Relaxed structures: amorphous SiO2/HfO2 with an oxide layer of 75% Tc and 25% Ti

Each slab has the added oxide between SiO2 below and HfO2 above. Learned potentials melted, quenched and relaxed it. DFT then relaxed only its middle, for up to 12 steps.

A slab (Hf24O121Si24Tc6Ti2), relaxed in r2SCAN:
177
Lattice="10.5 0 0 0 10.5 0 0 0 32" pbc="T T F"
O 3.506 0.895 5.378
O 6.03 0.002 5.506
O 0.724 1.404 5.529
O 8.492 1.073 5.606
O 3.828 8.836 5.817
Si 4.524 10.298 6.042
Si 2.151 1.126 6.261
Si 9.848 1.529 6.386
O 7.426 4.479 6.435
O 1.508 7.546 6.379
Si 7.138 0.727 6.451
O 4.62 3.964 6.491
O 1.972 4.996 6.588
O 9.909 5.659 6.669
O 9.697 3.078 6.792
Si 2.565 8.672 6.862
O 6.497 2.115 7.022
O 1.912 10.171 6.983
Si 6.124 3.7 7.094
Si 8.919 4.444 7.141
Si 0.924 6.165 7.053
O 2.488 2.455 7.157
Si 3.104 3.962 7.158
O 7.571 10.186 7.635
O 4.598 0.019 7.68
O 9.974 0.565 7.699
O 3.237 8.404 8.336
Si 8.942 10.105 8.517
O 6.092 4.233 8.637
O 3.309 4.565 8.623
O 0.801 6.593 8.622
O 8.658 4.427 8.759
O 9.435 8.549 8.752
Si 4.135 9.627 8.964
Si 10.483 7.588 9.602
Si 7.332 4.236 9.694
O 5.439 9.078 9.77
O 8.71 0.336 9.937
O 3.248 10.487 10.021
Si 3.578 4.722 10.163
O 0.903 8.655 10.408
O 7.168 2.852 10.536
O 4.568 5.923 10.633
O 4.183 3.345 10.748
O 7.364 5.399 10.821
O 9.91 6.63 10.792
O 2.177 4.995 10.939
Si 5.832 9.169 11.35
Si 8.526 0.019 11.509
Si 3.33 0.095 11.647
O 7.421 9.323 11.579
Si 0.728 9.14 11.954
O 4.892 10.314 12.009
Si 7.048 2.559 12.141
O 9.998 10.193 12.089
O 3.043 1.547 12.24
Si 4.766 6.43 12.173
O 5.373 7.888 12.165
Si 4.002 2.831 12.273
O 7.884 1.211 12.382
Si 10.13 6.513 12.411
O 2.193 9.68 12.353
Si 7.438 5.299 12.457
Si 2.26 5.169 12.558
O 5.525 2.501 12.733
O 7.793 3.783 12.894
O 3.296 6.402 12.883
O 0.281 7.91 12.905
O 0.708 5.399 12.958
O 5.917 5.588 12.964
O 8.645 6.234 13.005
O 3.106 3.891 13.139
O 8.349 8.541 15.287
O 7.428 5.982 15.678
O 10.467 0.894 16.033
O 1.869 5.707 16.215
Tc 7.719 7.458 16.403
O 6.2 8.091 17.03
Tc 10.398 0.306 17.613
O 8.844 7.244 17.727
O 3.407 7.454 17.75
O 0.028 9.076 17.679
Tc 2.352 6.065 17.78
O 3.506 10.235 18.29
O 8.901 0.747 18.383
O 3.174 4.751 18.413
Hf 4.875 8.909 18.527
O 1.243 0.851 18.561
O 0.929 6.423 18.774
O 0.354 3.213 18.883
O 6.718 4.514 18.942
O 6.28 10.279 18.859
O 9.773 3.946 19.438
O 5.515 6.85 19.5
Hf 10.094 7.883 19.516
Ti 7.526 0.234 20.002
O 8.266 6.434 19.973
Hf 2.669 0.04 20.054
Tc 6.721 5.74 20.065
O 8.603 9.113 20.106
O 1.217 9.016 20.172
O 4.261 9.056 20.395
O 7.661 1.951 20.499
O 1.711 2.01 20.742
Tc 0.48 3.308 20.775
O 4.148 1.592 20.986
O 1.465 4.603 21.201
O 10.08 7.334 21.491
O 6.683 4.803 21.64
O 3.781 4.422 21.744
O 6.817 10.103 21.741
O 10.001 2.079 21.849
O 9.566 4.451 21.824
O 6.446 7.396 21.937
O 2.912 7.224 22.033
O 2.74 9.981 22.11
Tc 4.381 2.814 22.212
Hf 8.107 3.003 22.174
Hf 8.271 8.52 22.227
Hf 4.605 8.278 22.284
Hf 1.209 8.424 22.301
O 9.978 9.745 22.26
O 6.19 2.415 22.672
Hf 2.927 5.532 23.411
Hf 6.391 0.526 23.546
Hf 10.041 5.576 23.469
Hf 6.564 5.847 23.521
O 8.351 6.858 23.513
Hf 10.106 0.679 23.565
O 8.264 1.552 23.609
O 1.07 6.862 23.611
Ti 2.727 0.515 23.703
O 4.364 1.442 23.659
O 1.378 1.627 23.664
O 4.709 6.688 23.671
O 4.531 4.135 23.95
O 8.068 4.325 23.919
O 1.185 4.377 23.945
O 4.846 9.485 23.865
O 7.972 9.513 23.964
O 1.235 9.591 24.031
O 2.91 0.181 25.601
O 6.413 0.182 25.602
O 9.915 0.184 25.597
O 2.901 5.433 25.593
O 6.406 5.432 25.589
O 9.916 5.432 25.593
O 2.913 2.905 25.794
O 6.417 2.907 25.791
O 9.915 2.906 25.796
O 2.908 8.157 25.794
O 6.41 8.156 25.785
O 9.909 8.158 25.788
Hf 1.163 4.023 26.081
Hf 4.663 4.022 26.075
Hf 8.166 4.021 26.078
Hf 1.159 9.274 26.082
Hf 4.66 9.274 26.085
Hf 8.161 9.274 26.081
Hf 2.914 1.437 27.184
Hf 6.416 1.439 27.184
Hf 9.915 1.435 27.185
Hf 2.906 6.684 27.178
Hf 6.408 6.686 27.174
Hf 9.909 6.688 27.178
O 4.656 5.393 27.544
O 8.159 5.396 27.545
O 1.162 0.143 27.556
O 4.663 0.144 27.558
O 8.168 0.143 27.555
O 1.166 2.586 27.612
O 4.667 2.586 27.604
O 8.164 2.587 27.611
O 1.16 5.394 27.555
O 1.155 7.836 27.608
O 4.661 7.834 27.606
O 8.156 7.836 27.605

A slab (Hf24O121Si24Tc6Ti2), relaxed in r2SCAN:
177
Lattice="10.5 0 0 0 10.5 0 0 0 32" pbc="T T F"
O 4.682 3.587 5.493
O 3.889 1.062 5.577
O 7.399 4.626 5.605
O 5.248 6.187 5.57
O 4.439 8.883 5.667
O 2.062 2.992 5.93
O 0.279 1.008 6.009
Si 5.783 4.693 5.988
Si 3.622 2.554 6.216
O 9.86 3.636 6.181
O 9.553 6.292 6.339
O 8.658 9.953 6.266
Si 5.192 7.603 6.365
Si 4.602 10.347 6.374
O 6.201 0.14 6.542
Si 0.587 2.57 6.502
Si 8.778 4.847 6.505
O 6.732 8.081 6.642
O 0.325 8.695 6.776
Si 10.162 10.208 6.807
Si 7.301 9.563 7.044
Si 10.303 7.266 7.43
O 5.727 4.439 7.581
O 4.367 7.405 7.735
O 3.867 2.398 7.836
O 4.069 10.345 7.919
O 1.017 6.368 8.046
O 0.714 2.523 8.117
O 8.222 4.952 8.052
O 10.142 0.188 8.361
O 7.586 9.566 8.647
Si 6.739 4.906 8.738
O 9.318 7.638 8.675
Si 4.22 1.172 8.861
Si 10.347 1.604 9.128
Si 4.479 6.776 9.209
O 3.235 5.747 9.388
O 5.964 6.171 9.351
O 8.931 2.328 9.508
Si 1.66 6.132 9.508
Si 8.486 8.614 9.632
O 2.975 1.031 9.872
O 5.5 1.256 9.898
O 6.969 3.968 10.019
O 0.882 4.977 10.341
O 1.494 7.535 10.279
O 4.342 7.903 10.338
O 0.556 1.617 10.564
O 7.444 7.846 10.608
Si 8.197 3.163 10.701
O 9.567 9.249 10.658
Si 1.836 0.738 10.959
O 1.381 9.743 11.089
Si 0.399 8.385 11.185
Si 6.127 1.075 11.422
O 9.896 6.9 11.42
O 9.195 4.205 11.526
O 7.364 2.107 11.648
Si 10.371 5.366 11.566
O 6.709 10.078 11.648
Si 4.195 7.93 11.929
Si 6.966 8.524 11.968
O 3.796 9.443 12.25
O 2.421 1.223 12.407
O 3.175 6.826 12.544
O 5.014 1.204 12.649
O 5.682 7.724 12.561
O 0.91 8.222 12.882
Si 3.658 0.364 12.981
O 0.851 5.495 12.956
O 8.063 8.393 13.21
Si 1.727 6.817 13.297
O 9.401 2.475 14.146
O 0.182 10.421 14.29
O 3.086 10.308 14.449
Ti 1.625 9.234 14.569
O 2.006 7.416 14.807
Tc 7.72 7.918 14.942
Tc 10.077 1.368 15.204
O 7.565 6.261 15.16
O 6.315 8.678 15.453
O 9.011 8.454 15.884
O 0.841 2.1 16.043
O 4.971 5.68 16.147
O 8.901 0.84 16.319
O 6.324 1.535 16.331
O 1.321 9.496 16.53
O 10.495 6.173 16.665
Tc 5.032 5.081 17.697
Tc 6.744 0.969 17.836
O 7.004 9.828 17.835
O 3.761 4.019 17.916
O 9.286 4.045 17.888
O 6.579 4.22 18.032
O 3.652 9.499 18.014
Tc 10.033 5.591 18.147
Tc 1.99 9.603 18.14
O 8.083 1.842 18.695
O 4.937 6.377 18.844
O 8.803 6.627 18.808
O 1.498 0.593 18.889
O 5.357 1.289 18.884
O 1.405 8.276 19.042
O 0.961 5.533 19.165
Ti 7.818 3.774 19.424
O 9.187 4.568 20.442
O 6.716 5.079 20.625
O 3.162 2.35 20.73
O 7.049 2.629 20.657
O 3.363 7.676 20.732
O 10.245 2.277 20.763
O 3.313 5.172 20.842
O 6.717 7.652 20.755
O 10.169 10.255 20.841
O 3.289 10.376 20.783
O 6.771 0.047 20.867
Hf 1.693 6.549 20.949
Hf 4.886 1.145 20.974
O 10.243 7.264 20.971
Hf 1.47 1.157 21.069
Hf 4.999 6.492 21.073
Hf 8.376 6.513 21.085
Hf 8.57 1.096 21.173
Hf 3.204 3.747 22.223
O 5.047 2.675 22.342
Hf 10.169 3.728 22.253
Hf 6.747 3.837 22.345
Hf 10.259 8.914 22.32
Hf 3.296 9.056 22.303
Hf 6.725 9.079 22.296
O 1.448 2.664 22.533
O 1.304 5.19 22.494
O 1.583 7.923 22.495
O 8.491 2.603 22.637
O 5.015 7.919 22.584
O 8.442 7.94 22.562
O 5.093 5.209 22.728
O 8.45 5.231 22.741
O 1.504 10.445 22.723
O 4.98 10.472 22.724
O 8.499 10.42 22.795
O 3.232 4.058 24.409
O 6.73 4.058 24.408
O 10.226 4.06 24.411
O 3.241 9.308 24.405
O 6.742 9.308 24.41
O 10.237 9.31 24.406
O 3.234 1.337 24.599
O 6.735 1.336 24.606
O 10.234 1.34 24.602
O 3.235 6.587 24.603
O 6.737 6.587 24.605
O 10.236 6.587 24.604
Hf 1.484 0.225 24.884
Hf 4.984 0.223 24.889
Hf 8.485 0.223 24.892
Hf 1.484 5.474 24.892
Hf 4.985 5.474 24.89
Hf 8.484 5.472 24.893
Hf 3.231 2.809 25.992
Hf 6.731 2.811 25.994
Hf 10.231 2.81 25.996
Hf 3.238 8.061 25.991
Hf 6.739 8.06 25.995
Hf 10.238 8.061 25.992
O 1.484 1.662 26.416
O 4.979 1.665 26.415
O 8.483 1.663 26.42
O 1.477 4.105 26.365
O 4.98 4.108 26.366
O 8.475 4.105 26.369
O 1.488 6.915 26.419
O 4.987 6.917 26.415
O 8.489 6.913 26.42
O 1.487 9.356 26.358
O 4.989 9.359 26.366
O 8.49 9.357 26.368

A slab (Hf24O121Si24Tc6Ti2), relaxed in r2SCAN:
177
Lattice="10.5 0 0 0 10.5 0 0 0 32" pbc="T T F"
O 6.951 3.549 5.419
O 6.337 0.711 5.489
O 8.089 6.135 5.745
O 4.456 2.57 5.79
O 9.718 8.455 5.802
Si 6.037 2.273 5.931
O 7.079 8.586 5.971
O 1.895 8.942 5.953
O 0.237 0.528 6.096
Si 8.378 7.651 6.337
O 2.039 2.406 6.426
Si 7.242 4.876 6.391
Si 0.393 9.435 6.395
Si 6.135 9.835 6.41
O 3.613 6.975 6.481
O 4.548 9.423 6.461
O 5.799 5.492 6.785
Si 3.227 8.515 6.808
O 9.952 2.892 6.917
Si 0.662 1.818 7.002
Si 3.451 2.865 7.045
O 3.433 4.455 7.327
Si 4.321 5.8 7.351
O 6.229 2.314 7.528
O 8.01 4.345 7.736
O 8.595 7.397 7.924
O 6.647 10.227 7.908
O 0.296 9.447 8.008
Si 8.977 3.139 8.2
O 2.76 8.645 8.382
Si 6.831 1.205 8.529
O 3.767 2.085 8.463
O 0.946 1.65 8.613
O 8.358 1.677 8.631
O 4.397 6.359 8.848
Si 1.286 8.733 9.07
O 0.512 7.299 9.246
Si 9.368 7.275 9.338
O 9.878 3.417 9.557
O 5.915 1.354 9.861
Si 4.365 1.858 9.946
Si 0.349 2.187 10.019
O 9.084 5.896 10.132
O 8.748 8.449 10.298
Si 4.518 6.305 10.428
O 1.175 9.419 10.515
O 3.457 0.778 10.761
O 10.057 0.988 10.771
O 4.241 3.215 10.842
O 5.758 5.295 10.834
O 2.955 5.964 10.794
O 1.547 2.551 11.062
O 4.984 7.687 11.14
Si 0.296 10.29 11.578
Si 9.389 5.65 11.711
Si 2.47 1.436 11.89
Si 8.589 8.466 11.929
O 0.5 5.326 11.973
Si 2.091 5.744 12.15
O 8.133 4.662 12.165
Si 6.526 5.008 12.26
O 7.066 8.771 12.402
Si 4.112 3.488 12.458
O 9.103 7.04 12.497
O 9.665 9.555 12.451
O 1.449 0.387 12.559
Si 5.736 7.832 12.587
O 3.037 4.64 12.904
O 3.415 2.129 13.017
O 5.623 3.832 12.97
O 2.263 7.167 12.961
O 6.298 6.381 13.092
O 4.6 8.31 13.624
Tc 3.021 7.685 14.626
O 2.581 9.216 15.077
O 1.867 6.737 15.4
O 4.35 6.935 15.748
O 10.235 4.638 16.281
O 7.064 1.887 16.518
O 5.064 3.951 16.476
Ti 4.422 5.619 17.003
O 4.484 1.182 17.101
Tc 5.643 2.396 17.26
O 8.128 9.384 17.523
O 1.53 1.389 17.555
O 2.732 5.435 17.558
O 8.126 5.668 17.727
Tc 9.552 4.754 17.813
O 1.401 9.179 18.061
O 9.198 3.206 18.375
O 5.261 6.138 18.495
Tc 1.474 0.218 18.756
O 5.933 2.658 18.904
O 0.215 5.555 18.982
O 5.927 8.779 19.111
Tc 7.617 9.23 19.092
Ti 2.071 5.61 19.231
O 0.098 0.463 19.729
O 7.875 0.245 19.907
O 2.905 0.352 19.868
O 8.458 7.919 19.853
O 2.689 4.175 20.024
O 2.951 7.109 19.972
Hf 5.022 7.137 20.159
O 7.705 4.239 20.578
O 6.473 6.542 21.478
O 4.396 8.672 21.521
O 9.351 2.404 21.652
O 4.143 5.765 21.731
O 1.609 2.223 21.794
O 4.111 2.239 21.759
O 9.418 9.275 21.844
Hf 2.835 0.577 21.88
O 1.516 5.771 21.856
O 1.76 9.226 21.912
O 6.949 9.265 21.863
Hf 2.96 3.957 21.998
O 9.088 5.6 21.988
Hf 8.164 0.429 22.113
O 7.003 2.24 22.102
Tc 8.276 3.812 22.079
Hf 2.798 7.452 22.14
Hf 8.225 7.579 22.081
O 4.354 0.3 23.288
Hf 5.406 2.102 23.304
Hf 0.359 2.223 23.338
Hf 5.516 5.835 23.264
Hf 5.511 9.118 23.279
Hf 0.309 9.266 23.325
Hf 0.222 5.727 23.362
O 9.637 0.581 23.508
O 4.56 3.988 23.492
O 7.131 4.296 23.473
O 9.668 7.488 23.537
O 9.659 3.908 23.556
O 4.316 7.437 23.682
O 6.878 0.405 23.781
O 1.675 0.527 23.752
O 1.719 3.965 23.754
O 1.617 7.472 23.819
O 6.964 7.457 23.779
O 0.55 2.231 25.429
O 5.799 2.231 25.436
O 0.55 5.731 25.431
O 5.799 5.731 25.437
O 0.551 9.23 25.431
O 5.8 9.23 25.436
O 3.077 2.226 25.631
O 8.325 2.226 25.632
O 3.077 5.726 25.63
O 8.326 5.727 25.631
O 3.078 9.226 25.628
O 8.328 9.225 25.632
Hf 1.965 0.476 25.915
Hf 7.215 0.475 25.921
Hf 1.965 3.976 25.914
Hf 7.213 3.976 25.92
Hf 1.965 7.476 25.914
Hf 7.214 7.476 25.92
Hf 4.55 2.224 27.021
Hf 9.802 2.225 27.015
Hf 4.549 5.725 27.02
Hf 9.801 5.726 27.016
Hf 4.55 9.224 27.019
Hf 9.802 9.224 27.018
O 0.597 0.479 27.388
O 3.405 0.475 27.443
O 5.846 0.478 27.392
O 8.657 0.475 27.443
O 0.597 3.977 27.386
O 3.405 3.977 27.442
O 5.846 3.978 27.394
O 8.657 3.976 27.442
O 0.598 7.478 27.388
O 3.404 7.475 27.441
O 5.845 7.479 27.394
O 8.656 7.475 27.445

A slab (Hf24O121Si24Tc6Ti2), relaxed in r2SCAN:
177
Lattice="10.5 0 0 0 10.5 0 0 0 32" pbc="T T F"
O 7.549 8.555 5.423
O 9.002 6.321 5.605
O 10.416 8.448 5.56
O 5.518 10.246 5.768
O 6.22 2.295 5.955
Si 8.935 7.883 5.965
O 3.552 1.296 6.065
O 8.865 1.651 6.148
O 2.024 6.709 6.217
O 2.268 9.375 6.177
O 0.997 1.225 6.293
Si 5.123 1.172 6.445
O 8.237 4.099 6.415
O 0.493 4.634 6.363
Si 1.264 8.144 6.464
Si 6.49 9.203 6.502
Si 9.44 5.14 6.633
Si 2.34 0.419 6.699
Si 7.66 2.62 6.667
Si 10.136 1.412 7.118
Si 1.809 5.321 7.084
O 3.163 4.462 7.386
O 5.609 8.139 7.358
O 8.773 8.165 7.573
O 7.305 10.165 7.551
O 9.89 0.076 7.997
O 0.75 8.021 8.013
O 5.156 1.197 8.083
O 10.246 2.674 8.147
O 9.471 5.821 8.111
O 2.434 0.303 8.309
O 7.465 2.416 8.271
Si 8.641 9.618 8.275
O 1.423 5.681 8.637
O 5.323 3.706 8.783
Si 4.047 4.688 8.778
O 4.529 6.225 8.789
Si 0.167 6.698 8.809
Si 5.025 7.752 8.834
Si 6.013 2.256 8.98
O 3.753 8.69 9.25
Si 2.877 10.009 9.664
Si 10.428 2.531 9.802
O 8.396 9.407 9.839
O 6.142 8.004 9.946
O 1.521 2.602 10.074
O 3.348 4.409 10.209
O 10.245 7.161 10.231
O 9.985 1.068 10.449
O 1.458 9.697 10.404
O 6.389 1.784 10.461
O 9.754 3.807 10.6
O 3.725 0.365 10.781
Si 7.257 8.75 10.803
Si 2.369 3.516 11.112
Si 0.246 10.349 11.271
Si 9.577 7.458 11.651
O 7.967 7.589 11.667
O 6.722 9.953 11.711
Si 6.645 1.058 11.887
O 1.356 4.441 11.977
Si 10.24 4.51 12.031
O 10.066 8.991 11.989
O 3.133 2.546 12.14
Si 3.79 1.077 12.269
O 9.879 6.061 12.416
O 0.747 0.555 12.634
O 5.32 1.369 12.73
O 7.947 1.578 12.697
O 9.557 3.635 13.187
O 3.211 0.16 13.468
O 3.636 5.804 13.522
O 1.844 8.046 13.465
Si 8.63 2.512 13.844
Ti 1.591 9.897 13.791
Tc 2.462 6.617 14.411
O 7.277 3.346 14.459
O 1.183 5.581 14.783
O 9.378 1.818 15.052
O 4.566 3.874 15.273
O 0.874 10.083 15.374
O 5.521 1.347 15.503
Tc 5.925 2.964 15.597
O 3.141 7.165 15.843
O 5.507 9.315 15.753
O 8.168 10.184 15.847
O 8.239 5.302 16.441
Hf 10.111 0.668 16.543
Tc 6.907 9.305 16.662
O 7.429 7.705 16.775
O 6.415 3.248 17.238
O 1.012 1.726 17.41
O 10.447 4.245 17.576
Tc 9.037 5.165 17.896
O 4.702 7.995 17.857
O 8.973 1.623 18.119
O 9.959 9.76 18.171
O 5.944 5.562 18.304
O 6.793 10.038 18.289
O 4.511 1.888 18.368
O 9.395 6.75 18.541
Hf 0.185 2.541 19.003
O 8.095 4.235 19.007
Tc 5.172 6.918 19.032
O 3.147 10.08 18.95
O 1.481 7.442 19.087
Ti 10.392 8.343 19.22
Hf 5.94 3.483 19.343
Tc 3.508 1.104 19.539
Hf 8.321 0.281 19.577
O 3.813 6.235 19.839
O 1.984 1.831 19.914
O 6.729 1.856 20.111
O 0.595 4.137 20.143
O 6.169 7.776 20.184
O 4.179 3.553 20.261
O 8.827 8.84 20.295
O 9.855 1.361 20.472
O 4.401 0.841 21.002
O 6.216 4.742 21.004
Hf 2.201 7.353 20.968
O 0.606 8.548 21.047
O 3.822 8.294 21.437
O 9.008 5.046 21.495
O 7.798 0.23 21.668
O 2.372 5.494 21.873
Hf 4.257 4.616 21.962
Hf 0.388 4.713 21.967
Hf 6.161 1.398 22.133
Hf 5.66 8.157 22.236
Hf 9.409 8.291 22.275
Hf 9.317 1.419 22.432
O 7.598 7.214 22.415
O 7.697 2.761 22.611
Hf 7.471 5.016 22.55
O 0.083 6.683 22.788
O 0.101 2.963 22.859
O 5.075 3.046 22.866
O 5.237 6.261 22.852
O 5.618 10.037 22.89
O 10.11 10.085 22.91
O 3.844 1.284 24.514
O 9.094 1.282 24.506
O 3.838 4.787 24.516
O 9.091 4.79 24.506
O 3.84 8.284 24.516
O 9.091 8.283 24.506
O 1.121 1.279 24.705
O 6.368 1.281 24.707
O 1.118 4.778 24.708
O 6.365 4.783 24.711
O 1.119 8.278 24.71
O 6.367 8.281 24.712
Hf 0.009 3.028 24.99
Hf 5.256 3.031 25
Hf 0.005 6.529 24.993
Hf 5.253 6.532 25.001
Hf 0.008 10.027 24.991
Hf 5.256 10.032 25
Hf 2.591 1.278 26.098
Hf 7.845 1.28 26.092
Hf 2.589 4.777 26.1
Hf 7.843 4.782 26.094
Hf 2.59 8.277 26.1
Hf 7.844 8.28 26.095
O 1.444 3.026 26.521
O 3.886 3.031 26.471
O 6.699 3.031 26.521
O 9.138 3.034 26.46
O 1.443 6.526 26.523
O 3.884 6.532 26.474
O 6.697 6.531 26.524
O 9.137 6.534 26.467
O 1.444 10.03 26.522
O 3.886 10.03 26.471
O 6.698 10.033 26.522
O 9.138 10.03 26.462

A slab (Hf24O121Si24Tc6Ti2), relaxed in r2SCAN:
177
Lattice="10.5 0 0 0 10.5 0 0 0 32" pbc="T T F"
O 5.884 4.93 5.441
O 6.747 2.186 5.527
O 7.482 9.965 5.593
O 4.007 6.961 5.725
O 6.456 7.503 5.739
O 4.28 2.982 5.89
O 2.08 8.963 5.933
O 2.395 1.121 6.009
Si 5.82 3.424 6.097
O 1.711 3.65 6.093
O 1.597 6.34 6.062
Si 5.43 6.338 6.168
Si 7.099 0.85 6.393
Si 2.645 7.499 6.415
Si 7.484 8.54 6.405
Si 2.865 2.581 6.53
O 9.919 5.189 6.512
O 8.898 7.745 6.452
Si 1.023 4.974 6.704
Si 1.762 10.338 6.764
O 0.201 0.15 7.093
O 5.765 0.5 7.293
Si 9.241 6.435 7.342
O 8.332 1.097 7.413
O 6.34 3.605 7.638
O 5.428 6.012 7.784
O 7.943 5.783 8.033
O 2.886 7.628 8.02
O 7.07 8.876 7.953
O 3.097 2.569 8.129
Si 9.657 0.679 8.223
O 2.472 10.2 8.207
O 1.308 4.886 8.306
Si 6.574 5.019 8.42
O 10.321 6.966 8.463
Si 6.027 9.979 8.543
Si 3.154 8.936 8.941
O 10.076 2.051 9.018
O 4.735 9.194 9.071
Si 0.565 5.841 9.382
O 9.511 10.052 9.415
O 6.657 0.337 9.74
Si 3.088 2.572 9.716
O 6.572 4.735 9.999
O 9.804 5.183 10.158
O 3.583 1.143 10.333
O 1.64 2.956 10.315
O 4.005 3.718 10.405
O 2.469 8.758 10.358
Si 0.203 2.296 10.502
O 1.658 6.199 10.5
Si 9.753 10.185 11.038
O 0.326 0.878 11.226
Si 6.868 0.807 11.262
O 7.049 2.429 11.316
Si 6.798 4.04 11.449
O 9.897 3.129 11.61
O 8.28 0.048 11.711
Si 9.623 4.711 11.697
O 0.21 9.037 11.723
Si 1.878 8.955 11.835
Si 3.88 0.85 11.92
Si 3.972 3.845 12.038
O 5.473 0.432 12.069
O 8.067 4.806 12.146
Si 1.732 6.045 12.121
O 5.496 4.288 12.4
O 2.814 10.197 12.438
O 2.887 4.957 12.529
O 3.664 2.331 12.636
O 0.247 5.496 12.581
O 2.103 7.547 12.645
O 6.261 6.909 14.2
O 0.665 2.677 15.14
O 1.276 6.545 15.091
O 8.405 5.593 15.324
Tc 6.831 6.11 15.549
O 8.246 8.402 15.572
O 2.085 0.477 15.75
O 5.827 4.67 15.815
O 6.748 0.137 16.163
Tc 1.68 2.002 16.277
O 3.17 2.971 16.424
O 9.454 0.086 16.688
Tc 1.652 6.228 16.686
Tc 8.03 9.679 16.672
O 3.345 5.821 16.801
O 6.578 6.975 17.061
O 0.825 4.841 17.166
Hf 4.657 4.001 17.401
O 1.146 7.601 17.676
O 0.912 1.92 17.849
O 5.802 2.581 17.883
O 9.335 6.612 18.215
O 7.662 9.026 18.33
O 2.184 9.874 18.592
O 5.254 5.57 18.75
O 8.253 1.918 18.959
O 9.508 4.078 19.051
Hf 6.321 7.514 19.094
O 4.797 8.627 19.064
Ti 0.842 8.914 19.15
O 3.66 3.783 19.244
O 10.084 10.314 19.388
Ti 6.547 2.027 19.494
O 2.7 6.346 19.53
Hf 10.149 1.97 19.552
Tc 9.396 5.694 19.62
O 4.412 1.156 19.901
Hf 3.565 9.82 20.125
Tc 3.939 5.451 20.162
O 7.764 5.812 20.273
O 1.061 3.181 20.519
O 9.866 8.013 20.508
O 6.381 3.486 20.576
O 0.369 5.742 20.583
O 6.923 0.584 20.749
O 1.914 8.478 20.652
O 7.142 8.278 20.781
Hf 3.093 2.408 20.91
Hf 8.652 9.76 20.877
O 2.034 0.707 20.958
O 5.002 6.652 20.98
O 9.628 1.279 21.365
O 3.253 4.577 21.526
O 4.655 9.481 21.907
O 9.255 4.245 22.045
Hf 7.314 4.261 22.189
Hf 0.682 7.964 22.236
Hf 0.695 4.325 22.278
Hf 5.783 0.838 22.449
O 4.267 2.067 22.412
Hf 5.993 7.988 22.439
Hf 0.686 0.679 22.513
O 9.819 9.532 22.489
O 1.574 2.561 22.908
O 1.425 6.135 22.879
O 6.916 6.127 22.903
O 7.054 2.449 22.971
O 1.769 9.502 22.981
O 7.059 9.601 22.963
O 0.513 0.82 24.574
O 5.764 0.817 24.576
O 0.509 4.307 24.584
O 5.76 4.307 24.578
O 0.511 7.806 24.574
O 5.762 7.807 24.572
O 3.037 0.81 24.765
O 8.287 0.814 24.772
O 3.034 4.306 24.778
O 8.285 4.31 24.781
O 3.033 7.804 24.762
O 8.284 7.812 24.769
Hf 1.917 2.557 25.064
Hf 7.169 2.561 25.066
Hf 1.917 6.054 25.063
Hf 7.169 6.06 25.061
Hf 1.922 9.558 25.051
Hf 7.172 9.562 25.059
Hf 4.503 0.807 26.155
Hf 9.757 0.811 26.159
Hf 4.505 4.305 26.161
Hf 9.753 4.309 26.167
Hf 4.502 7.804 26.151
Hf 9.753 7.81 26.156
O 0.545 2.557 26.538
O 5.793 2.559 26.535
O 0.544 6.062 26.535
O 5.793 6.059 26.527
O 0.545 9.562 26.518
O 5.793 9.558 26.523
O 3.354 2.553 26.59
O 8.605 2.56 26.595
O 3.355 6.06 26.587
O 8.604 6.065 26.589
O 3.354 9.555 26.576
O 8.606 9.561 26.587
